Relaxed structures: I41/amd Sn(110) on Pm-3m BaMoO3(100)

5 cells of Sn(110) on 4 of BaMoO3(100), with [1-10] along [010]; the film is strained by +1.2% and −2.4% in the plane and +0.7% along its normal. The learned potential PET-MAD placed the film on the substrate, for up to three pairs of terminations. DFT then relaxed up to 6 Å on each side of the interface, with the rest of the substrate held and the rest of the film rigid, and the same atoms of each slab alone.

The interface (Ba12Mo12O36Sn30), relaxed in r2SCAN+rVV10:
90
Lattice="-8.0599 0 0 -4.0299 -8.0599 0 0 0 36" pbc="T T F"
O -10.075 -6.049 6.516
O -6.045 -6.049 6.516
O -6.045 -2.019 6.516
O -2.015 -2.019 6.516
Ba -8.058 -4.033 6.598
Ba -4.028 -4.033 6.598
Ba -8.058 -0.003 6.598
Ba -4.028 -0.003 6.598
Mo -10.075 -6.047 8.526
O -8.058 -6.047 8.509
Mo -6.045 -6.047 8.526
O -4.029 -6.047 8.509
O -10.072 -4.033 8.508
O -6.042 -4.033 8.508
O -8.058 -2.017 8.509
Mo -6.045 -2.017 8.526
O -4.029 -2.017 8.509
Mo -2.015 -2.017 8.526
O -6.042 -0.003 8.508
O -2.012 -0.003 8.508
O -10.073 -6.044 10.561
O -6.043 -6.044 10.561
Ba -8.063 -4.034 10.564
Ba -4.033 -4.034 10.564
O -6.043 -2.014 10.561
O -2.013 -2.014 10.561
Ba -4.033 -0.004 10.564
Ba -0.003 -0.004 10.564
O -10.078 -8.055 12.537
O -8.06 -6.043 12.539
O -4.035 -6.043 12.539
O -6.048 -4.028 12.547
O -2.018 -4.026 12.526
O -8.059 -2.014 12.538
O -4.036 -2.013 12.537
O -2.017 -0.002 12.533
Mo -6.048 -6.051 12.56
Mo -10.077 -6.033 12.557
Mo -6.047 -2.006 12.561
Mo -2.018 -2.02 12.554
O -6.05 -6.07 14.515
O -10.079 -6.018 14.502
O -6.048 -1.987 14.513
O -2.022 -2.023 14.496
Ba -8.071 -8.058 14.69
Ba -4.031 -8.057 14.688
Ba -8.042 -4.02 14.686
Ba -4.062 -4.019 14.689
O -6.057 -4.028 16.414
O -10.08 -7.994 16.515
O -2.019 -4.012 16.538
O -2.025 -0.047 16.52
Mo -10.078 -6.018 16.605
O -8.055 -6.038 16.604
O -4.051 -6.039 16.601
O -8.052 -1.995 16.611
O -4.055 -2.005 16.619
Mo -2.024 -2.02 16.605
Mo -6.048 -6.073 16.679
Mo -6.057 -1.975 16.716
Sn -6.105 -3.955 18.936
Sn -6.047 -7.175 19.285
Sn -10.142 -5.684 19.345
Sn -6.076 -0.75 19.28
Sn -2.033 -2.206 19.356
Sn -8.155 -4.439 21.098
Sn -4.223 -2.931 21.111
Sn -8.172 -7.684 21.243
Sn -4.185 -6.102 21.272
Sn -8.145 -1.251 21.288
Sn -2.145 -3.761 23.329
Sn -10.227 -6.968 23.382
Sn -6.2 -5.341 23.395
Sn -6.147 -2.192 23.393
Sn -2.137 -0.533 23.41
Sn -4.156 -7.804 25.404
Sn -8.186 -6.192 25.404
Sn -4.156 -4.58 25.404
Sn -8.186 -2.968 25.404
Sn -4.156 -1.356 25.404
Sn -6.17 -7.01 27.536
Sn -10.2 -5.398 27.536
Sn -6.17 -3.786 27.536
Sn -2.14 -2.174 27.536
Sn -6.17 -0.562 27.536
Sn -8.186 -7.811 29.553
Sn -4.156 -6.199 29.553
Sn -8.186 -4.587 29.553
Sn -4.156 -2.975 29.553
Sn -8.186 -1.363 29.553

The strained slab of I41/amd Sn(110) alone (Sn30), relaxed in r2SCAN+rVV10:
30
Lattice="-8.0599 0 0 -4.0299 -8.0599 0 0 0 24" pbc="T T F"
Sn -6.049 -7.237 6.816
Sn -10.079 -5.625 6.816
Sn -6.049 -4.013 6.816
Sn -2.02 -2.4 6.817
Sn -6.05 -0.789 6.817
Sn -8.286 -7.38 8.757
Sn -4.256 -5.768 8.756
Sn -8.286 -4.156 8.756
Sn -4.256 -2.544 8.757
Sn -8.287 -0.932 8.757
Sn -10.327 -7.09 10.991
Sn -6.297 -5.478 10.99
Sn -2.267 -3.866 10.99
Sn -6.297 -2.254 10.991
Sn -2.267 -0.642 10.991
Sn -4.452 -7.419 13.004
Sn -8.482 -5.807 13.004
Sn -4.452 -4.195 13.004
Sn -8.482 -2.583 13.004
Sn -4.452 -0.971 13.004
Sn -6.466 -6.625 15.136
Sn -10.496 -5.013 15.136
Sn -6.466 -3.401 15.136
Sn -2.436 -1.789 15.136
Sn -6.466 -0.177 15.136
Sn -8.482 -7.426 17.153
Sn -4.452 -5.814 17.153
Sn -8.482 -4.202 17.153
Sn -4.452 -2.59 17.153
Sn -8.482 -0.978 17.153

The interface (Ba12Mo12O36Sn30), relaxed in r2SCAN+rVV10:
90
Lattice="-8.0599 0 0 -4.0299 -8.0599 0 0 0 38.4" pbc="T T F"
O -8.059 -6.046 7.413
O -4.029 -6.046 7.413
O -10.073 -4.033 7.41
O -6.043 -4.033 7.41
O -8.059 -2.016 7.413
O -4.029 -2.016 7.413
O -6.043 -0.003 7.41
O -2.013 -0.003 7.41
Mo -10.074 -6.042 7.498
Mo -6.044 -6.042 7.498
Mo -6.044 -2.013 7.498
Mo -2.014 -2.013 7.498
O -10.073 -6.048 9.43
O -6.043 -6.048 9.43
Ba -8.062 -4.031 9.366
Ba -4.032 -4.031 9.366
O -6.043 -2.018 9.43
O -2.013 -2.018 9.43
Ba -4.032 -0.001 9.366
Ba -0.002 -0.001 9.366
O -8.059 -6.046 11.448
O -4.029 -6.046 11.448
O -10.072 -4.031 11.447
O -6.042 -4.031 11.447
O -8.059 -2.016 11.448
O -4.029 -2.016 11.448
O -6.042 -0.001 11.447
O -2.012 -0.001 11.447
Mo -10.075 -6.045 11.46
Mo -6.045 -6.045 11.46
Mo -6.045 -2.015 11.46
Mo -2.015 -2.015 11.46
O -10.073 -6.044 13.429
O -6.043 -6.047 13.429
O -6.044 -2.015 13.429
O -2.011 -2.015 13.428
Ba -8.058 -4.03 13.47
Ba -4.028 -4.031 13.468
Ba -8.058 -0.001 13.47
Ba -4.028 0 13.468
O -6.041 -8.059 15.473
Mo -10.072 -6.046 15.491
O -8.058 -6.046 15.475
Mo -6.042 -6.045 15.491
O -4.027 -6.045 15.476
O -10.071 -4.031 15.472
O -6.041 -4.029 15.464
O -8.058 -2.015 15.479
Mo -6.041 -2.016 15.491
O -4.027 -2.015 15.471
Mo -2.013 -2.015 15.489
O -6.041 -0.002 15.464
O -10.08 -6.068 17.401
O -6.052 -6.021 17.403
O -6.043 -2.017 17.402
O -2.031 -2.014 17.402
Ba -8.044 -8.051 17.624
Ba -8.046 -4.023 17.64
Ba -4.018 -4.036 17.622
Ba -8.043 -0.011 17.638
Sn -1.769 -2.035 20.729
Sn -5.848 -6.859 20.767
Sn -9.875 -5.255 20.765
Sn -5.885 -3.627 20.81
Sn -5.881 -0.399 20.81
Sn -4.035 -2.13 22.643
Sn -8.082 -6.964 22.677
Sn -4.053 -5.357 22.674
Sn -8.101 -3.741 22.701
Sn -8.098 -0.516 22.702
Sn -10.142 -6.739 24.894
Sn -6.116 -5.125 24.888
Sn -2.09 -3.509 24.902
Sn -6.11 -1.906 24.882
Sn -2.092 -0.286 24.9
Sn -4.278 -7.054 26.906
Sn -8.307 -5.442 26.906
Sn -4.278 -3.83 26.906
Sn -8.308 -2.218 26.906
Sn -4.278 -0.606 26.906
Sn -10.321 -7.872 29.038
Sn -6.291 -6.26 29.038
Sn -10.321 -4.648 29.038
Sn -6.291 -3.036 29.038
Sn -2.261 -1.424 29.038
Sn -8.308 -7.061 31.055
Sn -4.278 -5.449 31.055
Sn -8.308 -3.837 31.055
Sn -4.278 -2.225 31.055
Sn -8.308 -0.613 31.055
